Relaxed structures from a DFT study of As on Si's site at the Frank partial of interstitial type in Si (Fd-3m)

They can include metastable forms and reference structures, such as a clean host or a free molecule. Learned potentials proposed many of the starting structures, and made any amorphous part.

The defect in the dipole's cell (AsSi623, charge +1), relaxed in r2SCAN:
624
Lattice="20.0514 -20.3168 -0.0005 20.2121 20.3168 -0.0013 0 0 15.3992" pbc="T T T"
Si 25.359 -12.389 0.02
Si 18.648 -9.756 0.018
Si 14.114 -9.166 0.003
Si 20.897 -9.008 0.039
Si 14.131 -6.773 0.042
Si 25.556 6.788 0.042
Si 18.795 9.02 0.039
Si 25.576 9.18 0.002
Si 21.043 9.77 0.017
Si 14.335 12.401 0.021
Si 25.372 -10.045 0.059
Si 27.656 -9.516 0.103
Si 27.651 -7.133 0.119
Si 20.919 -6.657 0.079
Si 29.916 -6.553 0.132
Si 23.199 -5.969 0.1
Si 16.366 -5.899 0.067
Si 23.239 -3.593 0.14
Si 16.379 -3.519 0.118
Si 11.798 -2.813 0.12
Si 18.657 -2.738 0.128
Si 21.031 2.751 0.128
Si 27.887 2.827 0.119
Si 23.308 3.533 0.118
Si 16.448 3.605 0.14
Si 23.322 5.913 0.066
Si 16.491 5.981 0.1
Si 9.775 6.564 0.132
Si 18.77 6.67 0.079
Si 12.039 7.145 0.119
Si 12.035 9.528 0.103
Si 14.319 10.057 0.059
Si 29.93 -4.155 0.177
Si 25.526 -2.884 0.168
Si 18.706 -0.366 0.192
Si 20.981 0.379 0.192
Si 14.162 2.895 0.168
Si 9.757 4.166 0.177
Si 25.514 -0.463 0.28
Si 14.172 0.474 0.279
Si 11.913 -0.295 0.425
Si 27.774 0.309 0.426
Si 8.302 -1.34 1.472
Si 31.381 1.357 1.478
Si 6.015 -1.136 1.597
Si 33.662 1.135 1.616
Si 19.753 -19.148 1.748
Si 35.85 -1.952 1.742
Si 33.74 -1.123 1.662
Si 5.956 1.125 1.655
Si 3.847 1.957 1.739
Si 37.819 1.985 1.737
Si 22.092 18.348 1.731
Si 19.946 19.158 1.749
Si 17.564 -15.991 1.836
Si 6.387 -4.769 1.84
Si 8.504 -3.636 1.839
Si 31.184 3.654 1.839
Si 33.303 4.781 1.839
Si 22.133 16.006 1.834
Si 24.12 -16.06 1.869
Si 19.76 -15.2 1.853
Si 13.08 -13.208 1.866
Si 26.442 -13.249 1.944
Si 19.755 -12.869 1.897
Si 15.263 -12.231 1.887
Si 21.99 -12.142 1.919
Si 15.271 -9.873 1.924
Si 10.806 -9.578 1.89
Si 17.5 -9.017 1.946
Si 10.854 -7.198 1.886
Si 33.33 -4.731 1.9
Si 35.626 -4.251 1.87
Si 6.364 4.741 1.897
Si 28.835 7.209 1.885
Si 22.191 9.031 1.946
Si 28.884 9.589 1.888
Si 24.419 9.888 1.924
Si 17.704 12.155 1.918
Si 24.43 12.245 1.886
Si 19.939 12.882 1.896
Si 26.613 13.221 1.865
Si 13.249 13.259 1.944
Si 19.939 15.212 1.854
Si 28.738 -10.437 2.031
Si 22.009 -9.806 1.961
Si 24.285 -9.18 1.986
Si 30.997 -7.489 2.042
Si 24.305 -6.816 2.022
Si 17.516 -6.656 1.988
Si 26.585 -6.199 2.048
Si 12.975 -6.033 1.97
Si 19.778 -5.881 2.007
Si 12.965 -3.596 2.035
Si 19.809 -3.517 2.049
Si 15.225 -2.736 2.05
Si 24.462 2.749 2.049
Si 19.878 3.53 2.049
Si 26.721 3.61 2.035
Si 19.911 5.894 2.007
Si 26.713 6.047 1.969
Si 13.105 6.21 2.048
Si 22.173 6.669 1.987
Si 15.385 6.828 2.022
Si 8.694 7.5 2.042
Si 15.407 9.192 1.986
Si 17.682 9.819 1.96
Si 10.953 10.447 2.032
Si 26.619 -3.791 2.083
Si 28.898 -3.147 2.138
Si 22.097 -2.786 2.068
Si 22.121 -0.41 2.124
Si 17.567 0.423 2.124
Si 17.591 2.799 2.068
Si 10.79 3.158 2.136
Si 13.068 3.802 2.083
Si 15.301 -0.34 2.177
Si 24.387 0.354 2.178
Si 28.81 -0.708 2.426
Si 10.877 0.719 2.424
Si 8.827 -0.07 3.335
Si 30.861 0.078 3.339
Si 5.038 -1.928 3.544
Si 32.532 -1.588 3.578
Si 2.884 -1.159 3.646
Si 36.81 1.167 3.645
Si 7.155 1.596 3.576
Si 34.658 1.942 3.552
Si 20.762 -18.341 3.679
Si 36.848 -1.145 3.664
Si 2.847 1.154 3.662
Si 18.934 18.351 3.678
Si 20.834 -15.999 3.774
Si 23.05 -15.261 3.796
Si 16.467 -15.225 3.766
Si 16.431 -12.904 3.808
Si 23.079 -12.947 3.841
Si 18.644 -12.097 3.826
Si 11.953 -10.234 3.816
Si 9.706 -6.544 3.802
Si 5.183 -4.218 3.755
Si 9.727 -4.153 3.787
Si 32.244 -3.875 3.821
Si 7.445 3.882 3.819
Si 29.96 4.166 3.788
Si 34.512 4.231 3.753
Si 29.984 6.557 3.801
Si 32.119 7.717 3.794
Si 27.738 10.246 3.815
Si 21.05 12.11 3.825
Si 27.784 12.611 3.794
Si 23.262 12.919 3.807
Si 16.614 12.957 3.841
Si 23.228 15.24 3.765
Si 16.646 15.27 3.798
Si 18.862 16.01 3.774
Si 25.358 -12.39 3.87
Si 25.371 -10.046 3.908
Si 18.648 -9.756 3.868
Si 14.114 -9.166 3.852
Si 20.896 -9.008 3.889
Si 14.132 -6.773 3.892
Si 20.919 -6.657 3.929
Si 23.198 -5.969 3.95
Si 16.366 -5.899 3.917
Si 23.323 5.913 3.916
Si 16.491 5.981 3.95
Si 18.769 6.67 3.928
Si 25.557 6.787 3.891
Si 18.795 9.021 3.888
Si 25.577 9.179 3.851
Si 21.043 9.77 3.867
Si 14.319 10.057 3.908
Si 14.334 12.401 3.87
Si 27.655 -9.517 3.953
Si 27.651 -7.135 3.969
Si 29.914 -6.554 3.982
Si 29.932 -4.157 4.027
Si 23.24 -3.593 3.99
Si 16.379 -3.518 3.968
Si 25.526 -2.883 4.018
Si 11.798 -2.813 3.969
Si 18.657 -2.738 3.978
Si 18.707 -0.365 4.042
Si 20.982 0.379 4.042
Si 21.031 2.751 3.978
Si 27.89 2.827 3.969
Si 14.162 2.895 4.017
Si 23.309 3.532 3.967
Si 16.448 3.605 3.99
Si 9.757 4.166 4.027
Si 9.775 6.563 3.982
Si 12.039 7.145 3.969
Si 12.035 9.527 3.953
Si 25.515 -0.462 4.13
Si 14.172 0.474 4.129
Si 11.913 -0.295 4.275
Si 27.774 0.309 4.276
Si 8.301 -1.34 5.322
Si 31.387 1.354 5.324
Si 6.014 -1.137 5.447
Si 33.739 -1.114 5.504
Si 5.954 1.125 5.505
Si 33.673 1.147 5.453
Si 19.749 -19.148 5.599
Si 35.847 -1.949 5.587
Si 3.844 1.957 5.588
Si 37.815 1.982 5.579
Si 22.092 18.348 5.58
Si 19.945 19.158 5.597
Si 24.119 -16.06 5.718
Si 17.563 -15.994 5.684
Si 19.758 -15.201 5.703
Si 13.08 -13.208 5.715
Si 19.755 -12.87 5.746
Si 15.262 -12.23 5.736
Si 10.807 -9.578 5.74
Si 10.854 -7.198 5.737
Si 6.387 -4.77 5.69
Si 33.33 -4.732 5.747
Si 35.625 -4.248 5.718
Si 8.504 -3.637 5.689
Si 31.187 3.65 5.687
Si 6.363 4.741 5.747
Si 33.304 4.783 5.685
Si 28.835 7.211 5.735
Si 28.884 9.59 5.739
Si 24.43 12.245 5.736
Si 19.939 12.882 5.746
Si 26.613 13.221 5.715
Si 19.939 15.213 5.702
Si 22.132 16.006 5.684
Si 26.441 -13.25 5.794
Si 21.989 -12.142 5.769
Si 15.271 -9.873 5.774
Si 22.009 -9.807 5.811
Si 24.284 -9.18 5.835
Si 17.5 -9.017 5.796
Si 17.516 -6.655 5.838
Si 12.975 -6.033 5.82
Si 26.714 6.047 5.819
Si 22.173 6.67 5.837
Si 22.192 9.031 5.795
Si 15.407 9.192 5.835
Si 17.682 9.818 5.811
Si 24.42 9.888 5.773
Si 17.705 12.153 5.768
Si 13.249 13.259 5.795
Si 28.738 -10.437 5.881
Si 30.997 -7.49 5.891
Si 24.305 -6.816 5.871
Si 26.585 -6.199 5.897
Si 19.778 -5.881 5.857
Si 26.62 -3.791 5.933
Si 12.965 -3.596 5.884
Si 19.81 -3.517 5.899
Si 22.097 -2.786 5.918
Si 15.225 -2.736 5.899
Si 24.463 2.75 5.899
Si 17.591 2.799 5.917
Si 19.878 3.531 5.899
Si 26.722 3.61 5.883
Si 13.068 3.802 5.933
Si 19.911 5.894 5.857
Si 13.105 6.21 5.897
Si 15.384 6.828 5.871
Si 8.693 7.499 5.891
Si 10.952 10.447 5.881
Si 28.898 -3.148 5.986
Si 22.121 -0.41 5.974
Si 15.301 -0.34 6.027
Si 17.567 0.423 5.974
Si 24.387 0.354 6.027
Si 10.79 3.158 5.986
Si 28.811 -0.709 6.274
Si 10.877 0.719 6.274
Si 8.827 -0.07 7.184
Si 30.862 0.078 7.184
Si 5.038 -1.928 7.394
Si 32.533 -1.587 7.421
Si 7.155 1.596 7.424
Si 34.658 1.942 7.4
Si 20.759 -18.341 7.529
Si 2.883 -1.159 7.496
Si 36.85 -1.144 7.507
Si 2.845 1.154 7.513
Si 36.809 1.168 7.492
Si 18.935 18.352 7.526
Si 20.834 -15.999 7.622
Si 23.05 -15.26 7.646
Si 16.468 -15.225 7.613
Si 5.183 -4.217 7.605
Si 9.727 -4.153 7.637
Si 29.96 4.167 7.633
Si 34.512 4.232 7.599
Si 29.984 6.557 7.65
Si 32.119 7.718 7.643
Si 27.784 12.611 7.644
Si 23.227 15.24 7.614
Si 16.646 15.27 7.644
Si 18.862 16.01 7.623
Si 16.431 -12.903 7.656
Si 23.079 -12.947 7.69
Si 25.358 -12.39 7.72
Si 18.644 -12.097 7.675
Si 11.953 -10.234 7.666
Si 18.648 -9.756 7.717
Si 14.114 -9.165 7.702
Si 20.897 -9.008 7.738
Si 14.132 -6.773 7.742
Si 9.706 -6.544 7.652
Si 32.245 -3.873 7.668
Si 7.445 3.882 7.668
Si 25.557 6.788 7.74
Si 18.795 9.021 7.739
Si 25.577 9.18 7.701
Si 21.043 9.77 7.717
Si 27.738 10.246 7.665
Si 21.05 12.11 7.675
Si 14.334 12.401 7.72
Si 23.262 12.919 7.657
Si 16.614 12.957 7.69
Si 25.371 -10.046 7.758
Si 27.656 -9.517 7.802
Si 27.651 -7.134 7.818
Si 20.92 -6.657 7.778
Si 29.915 -6.554 7.831
Si 23.199 -5.968 7.8
Si 16.366 -5.899 7.766
Si 23.24 -3.592 7.84
Si 16.379 -3.518 7.817
Si 11.798 -2.813 7.819
Si 18.657 -2.738 7.828
Si 21.031 2.751 7.827
Si 27.89 2.828 7.817
Si 23.308 3.533 7.816
Si 16.448 3.605 7.839
Si 23.323 5.913 7.766
Si 16.491 5.981 7.799
Si 9.775 6.563 7.831
Si 18.769 6.67 7.778
Si 12.039 7.145 7.819
Si 12.035 9.527 7.802
Si 14.319 10.058 7.759
Si 29.933 -4.157 7.875
Si 25.527 -2.883 7.867
Si 18.706 -0.365 7.891
Si 20.981 0.379 7.891
Si 14.162 2.895 7.867
Si 9.757 4.166 7.876
Si 25.516 -0.461 7.98
Si 14.172 0.474 7.979
Si 11.913 -0.295 8.124
Si 27.776 0.31 8.123
Si 8.302 -1.34 9.171
Si 31.382 1.357 9.17
Si 6.015 -1.137 9.296
Si 33.745 -1.121 9.346
Si 33.665 1.137 9.296
Si 35.853 -1.952 9.431
Si 5.956 1.125 9.354
Si 3.847 1.957 9.437
Si 37.815 1.986 9.423
Si 22.092 18.348 9.431
Si 19.945 19.158 9.447
Si 19.75 -19.147 9.451
Si 17.565 -15.99 9.531
Si 6.387 -4.769 9.539
Si 8.504 -3.636 9.538
Si 31.185 3.653 9.535
Si 33.303 4.783 9.53
Si 22.132 16.007 9.534
Si 24.12 -16.06 9.567
Si 19.761 -15.2 9.552
Si 13.08 -13.206 9.565
Si 26.442 -13.249 9.644
Si 19.755 -12.869 9.595
Si 15.263 -12.23 9.585
Si 21.99 -12.141 9.618
Si 15.271 -9.873 9.624
Si 10.807 -9.578 9.59
Si 17.5 -9.017 9.645
Si 10.854 -7.198 9.587
Si 33.331 -4.731 9.595
Si 35.627 -4.251 9.566
Si 6.364 4.741 9.597
Si 28.835 7.21 9.584
Si 22.191 9.031 9.645
Si 28.884 9.59 9.59
Si 24.419 9.888 9.623
Si 17.704 12.155 9.619
Si 24.43 12.245 9.585
Si 19.939 12.882 9.596
Si 26.613 13.221 9.564
Si 13.249 13.26 9.645
Si 19.939 15.213 9.551
Si 28.738 -10.437 9.731
Si 22.009 -9.806 9.66
Si 24.285 -9.179 9.685
Si 30.998 -7.49 9.74
Si 24.305 -6.815 9.721
Si 17.516 -6.655 9.687
Si 26.586 -6.198 9.747
Si 12.975 -6.033 9.67
Si 19.778 -5.881 9.707
Si 12.965 -3.596 9.734
Si 19.809 -3.517 9.749
Si 15.225 -2.736 9.749
Si 24.461 2.75 9.748
Si 19.878 3.53 9.748
Si 26.72 3.612 9.73
Si 19.911 5.894 9.706
Si 26.713 6.048 9.668
Si 13.105 6.21 9.747
Si 22.173 6.669 9.687
Si 15.385 6.828 9.721
Si 8.694 7.5 9.741
Si 15.407 9.192 9.685
Si 17.682 9.819 9.661
Si 10.953 10.447 9.731
Si 26.62 -3.79 9.782
Si 28.9 -3.149 9.835
Si 22.097 -2.786 9.767
Si 22.12 -0.41 9.824
Si 17.567 0.423 9.824
Si 17.591 2.799 9.767
Si 10.791 3.158 9.835
Si 13.069 3.802 9.783
Si 15.301 -0.34 9.876
Si 24.386 0.355 9.876
Si 28.808 -0.709 10.127
Si 10.877 0.719 10.124
Si 8.827 -0.07 11.034
Si 30.865 0.077 11.029
Si 5.039 -1.928 11.243
Si 34.694 1.96 11.211
Si 32.534 -1.588 11.259
Si 2.885 -1.159 11.345
Si 36.834 1.16 11.347
Si 7.156 1.596 11.274
Si 20.766 -18.34 11.376
Si 36.852 -1.15 11.353
Si 2.851 1.154 11.361
Si 34.512 4.244 11.449
Si 18.94 18.35 11.378
Si 20.836 -15.998 11.472
Si 23.052 -15.26 11.495
Si 16.475 -15.225 11.463
Si 16.431 -12.902 11.506
Si 23.08 -12.946 11.54
Si 18.645 -12.097 11.525
Si 11.953 -10.235 11.517
Si 9.706 -6.543 11.502
Si 5.183 -4.218 11.455
Si 9.727 -4.152 11.486
Si 32.247 -3.877 11.521
Si 7.446 3.882 11.518
Si 29.957 4.166 11.48
Si 29.981 6.557 11.502
Si 32.118 7.716 11.493
Si 27.737 10.248 11.515
Si 21.05 12.11 11.524
Si 27.783 12.612 11.494
Si 23.263 12.918 11.506
Si 16.614 12.959 11.542
Si 23.228 15.24 11.464
Si 16.646 15.273 11.496
Si 18.863 16.008 11.473
Si 25.359 -12.389 11.569
Si 25.372 -10.045 11.608
Si 18.648 -9.756 11.567
Si 14.114 -9.166 11.552
Si 20.897 -9.008 11.588
Si 14.131 -6.773 11.591
Si 20.92 -6.657 11.628
Si 23.199 -5.968 11.649
Si 16.366 -5.899 11.616
Si 23.322 5.913 11.615
Si 16.491 5.981 11.649
Si 18.77 6.67 11.628
Si 25.556 6.788 11.59
Si 18.795 9.02 11.588
Si 25.576 9.18 11.551
Si 21.043 9.77 11.567
Si 14.319 10.057 11.608
Si 14.335 12.4 11.569
Si 27.656 -9.516 11.652
Si 27.652 -7.133 11.668
Si 29.916 -6.554 11.68
Si 29.933 -4.155 11.726
Si 23.24 -3.592 11.689
Si 16.379 -3.519 11.667
Si 25.527 -2.883 11.717
Si 11.798 -2.813 11.669
Si 18.657 -2.738 11.678
Si 18.706 -0.365 11.741
Si 20.981 0.379 11.741
Si 21.03 2.751 11.677
Si 27.884 2.831 11.666
Si 14.162 2.895 11.717
Si 23.308 3.533 11.667
Si 16.448 3.605 11.689
Si 9.757 4.166 11.726
Si 9.775 6.564 11.681
Si 12.039 7.145 11.669
Si 12.035 9.527 11.652
Si 25.512 -0.46 11.83
Si 14.173 0.474 11.829
Si 11.913 -0.295 11.974
Si 27.771 0.313 11.972
Si 8.302 -1.34 13.021
Si 31.369 1.346 13.036
Si 6.015 -1.136 13.146
Si 33.727 -1.172 13.203
Si 5.956 1.125 13.204
As 33.708 1.141 13.162
Si 19.761 -19.148 13.298
Si 35.864 -1.942 13.287
Si 3.847 1.958 13.287
Si 37.83 1.989 13.277
Si 22.095 18.347 13.28
Si 19.949 19.158 13.298
Si 24.12 -16.06 13.418
Si 17.568 -15.989 13.383
Si 19.764 -15.199 13.402
Si 13.08 -13.207 13.415
Si 19.756 -12.868 13.446
Si 15.264 -12.231 13.436
Si 10.806 -9.576 13.44
Si 10.854 -7.197 13.436
Si 6.387 -4.769 13.389
Si 33.33 -4.735 13.448
Si 35.624 -4.245 13.418
Si 8.504 -3.636 13.388
Si 31.186 3.66 13.384
Si 6.364 4.742 13.447
Si 33.304 4.78 13.382
Si 28.832 7.212 13.435
Si 28.883 9.591 13.439
Si 24.43 12.245 13.435
Si 19.94 12.881 13.446
Si 26.613 13.221 13.414
Si 19.94 15.212 13.402
Si 22.133 16.006 13.384
Si 26.442 -13.249 13.494
Si 21.991 -12.141 13.468
Si 15.271 -9.873 13.474
Si 22.01 -9.806 13.51
Si 24.285 -9.179 13.535
Si 17.5 -9.018 13.495
Si 17.516 -6.656 13.537
Si 12.975 -6.033 13.52
Si 26.711 6.048 13.519
Si 22.173 6.669 13.537
Si 22.191 9.031 13.495
Si 15.407 9.191 13.535
Si 17.682 9.818 13.51
Si 24.419 9.888 13.473
Si 17.705 12.154 13.468
Si 13.25 13.256 13.494
Si 28.738 -10.436 13.58
Si 30.997 -7.489 13.591
Si 24.305 -6.815 13.571
Si 26.586 -6.197 13.597
Si 19.778 -5.881 13.556
Si 26.62 -3.789 13.633
Si 12.965 -3.595 13.584
Si 19.809 -3.517 13.599
Si 22.097 -2.786 13.617
Si 15.225 -2.736 13.599
Si 17.591 2.799 13.617
Si 24.461 2.75 13.599
Si 19.878 3.53 13.598
Si 26.72 3.612 13.584
Si 13.069 3.802 13.632
Si 19.911 5.894 13.556
Si 13.105 6.209 13.597
Si 15.385 6.828 13.571
Si 8.694 7.5 13.591
Si 10.953 10.447 13.581
Si 28.899 -3.146 13.685
Si 22.12 -0.41 13.674
Si 15.301 -0.34 13.726
Si 17.567 0.423 13.674
Si 24.386 0.355 13.728
Si 10.791 3.158 13.685
Si 28.805 -0.706 13.969
Si 10.877 0.719 13.974
Si 8.827 -0.07 14.884
Si 30.854 0.076 14.898
Si 5.04 -1.928 15.093
Si 32.526 -1.587 15.137
Si 7.155 1.596 15.124
Si 20.766 -18.34 15.229
Si 2.885 -1.159 15.196
Si 36.854 -1.153 15.219
Si 2.851 1.154 15.212
Si 36.844 1.157 15.189
Si 34.704 1.955 15.159
Si 18.941 18.348 15.227
Si 20.836 -15.998 15.324
Si 23.052 -15.26 15.346
Si 16.474 -15.225 15.314
Si 5.183 -4.217 15.305
Si 9.727 -4.152 15.336
Si 29.959 4.163 15.337
Si 34.511 4.244 15.299
Si 29.982 6.555 15.348
Si 32.118 7.715 15.344
Si 27.783 12.612 15.344
Si 23.228 15.24 15.315
Si 16.646 15.273 15.346
Si 18.864 16.007 15.323
Si 16.431 -12.902 15.357
Si 23.08 -12.946 15.39
Si 18.645 -12.097 15.375
Si 11.953 -10.235 15.364
Si 9.706 -6.543 15.351
Si 32.244 -3.879 15.367
Si 7.446 3.882 15.368
Si 27.737 10.247 15.365
Si 21.051 12.11 15.375
Si 23.263 12.918 15.356
Si 16.614 12.959 15.389
